Relaxed crystal structures

NdIr2Si2 (P4/nmm), relaxed in r2SCAN:
{"group": "P4/nmm", "origin": 2, "cell": {"a": 4.166, "c": 9.886}, "sites": [["Nd", "2c", 0.25, 0.25, 0.2553], ["Ir", "2a", 0.75, 0.25, 0], ["Ir", "2c", 0.25, 0.25, 0.6267], ["Si", "2b", 0.75, 0.25, 0.5], ["Si", "2c", 0.25, 0.25, 0.8712]]}

NdCo2Si2 (I4/mmm), relaxed in r2SCAN:
{"group": "I4/mmm", "cell": {"a": 3.911, "c": 10.002}, "sites": [["Nd", "2a", 0, 0, 0], ["Co", "4d", 0, 0.5, 0.25], ["Si", "4e", 0, 0, 0.3651]]}

CaCo2Si2 (I4/mmm), no spin, relaxed in r2SCAN:
{"group": "I4/mmm", "cell": {"a": 3.865, "c": 9.891}, "sites": [["Ca", "2a", 0, 0, 0], ["Co", "4d", 0, 0.5, 0.25], ["Si", "4e", 0, 0, 0.3663]]}

LaIr2Si2 (I4/mmm), relaxed in PBEsol:
{"group": "I4/mmm", "cell": {"a": 4.098, "c": 10.267}, "sites": [["La", "2a", 0, 0, 0], ["Ir", "4d", 0, 0.5, 0.25], ["Si", "4e", 0, 0, 0.3731]]}

LuIr2Si2 (I4/mmm), relaxed in r2SCAN:
{"group": "I4/mmm", "cell": {"a": 4.037, "c": 9.817}, "sites": [["Lu", "2a", 0, 0, 0], ["Ir", "4d", 0, 0.5, 0.25], ["Si", "4e", 0, 0, 0.3796]]}

AcRh2Si2 (I4/mmm), relaxed in r2SCAN:
{"group": "I4/mmm", "cell": {"a": 4.141, "c": 11.047}, "sites": [["Ac", "2a", 0, 0, 0], ["Rh", "4d", 0, 0.5, 0.25], ["Si", "4e", 0, 0, 0.3589]]}

AcRh2Si2 (P21/c), relaxed in r2SCAN:
{"group": "P2_1/c", "cell": {"a": 7.927, "b": 6.516, "c": 7.683, "beta": 92.1}, "sites": [["Ac", "4e", 0.2395, 0.1209, 0.0039], ["Rh", "4e", 0.1417, 0.6624, 0.1763], ["Rh", "4e", 0.3749, 0.6081, 0.8924], ["Si", "4e", 0.0761, 0.5768, 0.8731], ["Si", "4e", 0.4419, 0.6462, 0.1918]]}

AcIr2Si2 (P21/c), relaxed in r2SCAN:
{"group": "P2_1/c", "cell": {"a": 7.97, "b": 6.486, "c": 7.756, "beta": 92.89}, "sites": [["Ac", "4e", 0.2376, 0.1227, 0.0045], ["Ir", "4e", 0.1414, 0.6622, 0.1736], ["Ir", "4e", 0.374, 0.6085, 0.8915], ["Si", "4e", 0.0741, 0.5801, 0.8722], ["Si", "4e", 0.4425, 0.6464, 0.1915]]}

AcCo2Si2 (P21/c), relaxed in r2SCAN:
{"group": "P2_1/c", "cell": {"a": 7.644, "b": 6.192, "c": 7.382, "beta": 93.89}, "sites": [["Ac", "4e", 0.239, 0.1163, -0.0005], ["Co", "4e", 0.1466, 0.6662, 0.1692], ["Co", "4e", 0.3716, 0.6081, 0.8905], ["Si", "4e", 0.0747, 0.5798, 0.8701], ["Si", "4e", 0.4398, 0.6451, 0.1878]]}

LaCo2Si2 (P21/c), relaxed in r2SCAN:
{"group": "P2_1/c", "cell": {"a": 7.604, "b": 6.019, "c": 7.287, "beta": 94.27}, "sites": [["La", "4e", 0.2362, 0.1155, -0.0001], ["Co", "4e", 0.1504, 0.6633, 0.1719], ["Co", "4e", 0.3693, 0.6057, 0.8949], ["Si", "4e", 0.0734, 0.5791, 0.8696], ["Si", "4e", 0.4452, 0.6474, 0.1931]]}

AcCo2Si2 (Pnma), relaxed in r2SCAN:
{"group": "Pnma", "cell": {"a": 7.687, "b": 3.979, "c": 11.52}, "sites": [["Ac", "4c", 0.2423, 0.25, 0.3114], ["Co", "4c", 0.1509, 0.25, 0.5989], ["Co", "4c", 0.1165, 0.25, 0.0341], ["Si", "4c", 0.4416, 0.25, 0.6209], ["Si", "4c", 0.4062, 0.25, 0.0175]]}

AcCu2P2 (Pnma), no spin, relaxed in r2SCAN:
{"group": "Pnma", "cell": {"a": 8.994, "b": 4.026, "c": 10.234}, "sites": [["Ac", "4c", 0.2382, 0.25, 0.326], ["Cu", "4c", 0.0495, 0.25, 0.6163], ["Cu", "4c", 0.0815, 0.25, 0.0472], ["P", "4c", 0.4791, 0.25, 0.6643], ["P", "4c", 0.3501, 0.25, 0.0442]]}

AcCo2Si2 (P4/nmm), relaxed in r2SCAN:
{"group": "P4/nmm", "origin": 2, "cell": {"a": 4.07, "c": 10.31}, "sites": [["Ac", "2c", 0.25, 0.25, 0.2535], ["Co", "2a", 0.75, 0.25, 0], ["Co", "2c", 0.25, 0.25, 0.6151], ["Si", "2b", 0.75, 0.25, 0.5], ["Si", "2c", 0.25, 0.25, 0.8933]]}
